Relaxed structures: phosphorene on Mo0.5W0.5S2

In the stack, the two sheets are strained by up to about 3% to share a cell.

The stack (Mo10P48S40W10), relaxed in r2SCAN+rVV10:
108
Lattice="11.1357 0 0 5.4735 15.9394 0 0 0 22.6282" pbc="T T F"
S 1.859 -0.001 7.011
S 7.427 -0.001 7.011
S 4.626 1.594 7.009
S 10.194 1.594 7.009
S 1.84 3.187 7.011
S 7.408 3.187 7.011
S 4.607 4.781 7.008
S 10.175 4.781 7.008
S 7.389 6.375 7.011
S 12.956 6.375 7.011
S 4.589 7.969 7.009
S 10.156 7.969 7.009
S 7.37 9.563 7.011
S 12.938 9.563 7.011
S 4.569 11.157 7.008
S 10.137 11.157 7.008
S 7.351 12.75 7.011
S 12.919 12.75 7.011
S 10.118 14.345 7.008
S 15.686 14.345 7.008
Mo 5.563 0.001 8.559
Mo 11.131 0.001 8.559
W 2.784 1.594 8.561
W 8.352 1.594 8.561
Mo 5.544 3.188 8.56
Mo 11.112 3.188 8.56
W 2.765 4.784 8.559
W 8.333 4.784 8.559
Mo 5.525 6.376 8.56
Mo 11.093 6.376 8.56
W 2.745 7.971 8.559
W 8.313 7.971 8.559
Mo 5.507 9.565 8.561
Mo 11.075 9.565 8.561
W 8.296 11.157 8.56
W 13.863 11.157 8.56
Mo 5.487 12.753 8.559
Mo 11.055 12.753 8.559
W 8.275 14.348 8.56
W 13.843 14.348 8.56
S 1.856 -0.001 10.112
S 7.424 -0.001 10.112
S 4.628 1.591 10.113
S 10.196 1.591 10.113
S 1.842 3.189 10.104
S 7.41 3.189 10.104
S 4.606 4.779 10.112
S 10.174 4.779 10.112
S 7.388 6.378 10.11
S 12.956 6.378 10.11
S 4.586 7.969 10.109
S 10.154 7.969 10.109
S 7.371 9.561 10.112
S 12.939 9.561 10.112
S 4.572 11.159 10.112
S 10.14 11.159 10.112
S 7.35 12.749 10.105
S 12.917 12.749 10.105
S 10.118 14.348 10.11
S 15.686 14.348 10.11
P 3.418 0.41 13.536
P 8.985 0.41 13.536
P 3.681 2.59 13.536
P 9.249 2.59 13.536
P 1.54 3.062 13.548
P 7.108 3.062 13.548
P 1.813 5.24 13.54
P 7.38 5.24 13.54
P 5.243 5.726 13.541
P 10.811 5.726 13.541
P 5.512 7.903 13.54
P 11.08 7.903 13.54
P 3.368 8.377 13.537
P 8.936 8.377 13.537
P 3.633 10.555 13.54
P 9.201 10.555 13.54
P 7.064 11.038 13.538
P 12.632 11.038 13.538
P 7.336 13.218 13.546
P 12.904 13.218 13.546
P 5.195 13.688 13.541
P 10.763 13.688 13.541
P 5.461 15.869 13.534
P 11.029 15.869 13.534
P 0.635 0.41 15.632
P 6.203 0.41 15.632
P 0.897 2.586 15.638
P 6.465 2.586 15.638
P 4.33 3.068 15.633
P 9.898 3.068 15.633
P 4.593 5.242 15.634
P 10.161 5.242 15.634
P 2.459 5.723 15.634
P 8.027 5.723 15.634
P 2.722 7.899 15.631
P 8.29 7.899 15.631
P 6.155 8.381 15.634
P 11.723 8.381 15.634
P 6.417 10.557 15.633
P 11.985 10.557 15.633
P 4.283 11.037 15.635
P 9.851 11.037 15.635
P 4.546 13.212 15.635
P 10.114 13.212 15.635
P 7.979 13.693 15.638
P 13.547 13.693 15.638
P 8.242 15.869 15.632
P 13.81 15.869 15.632
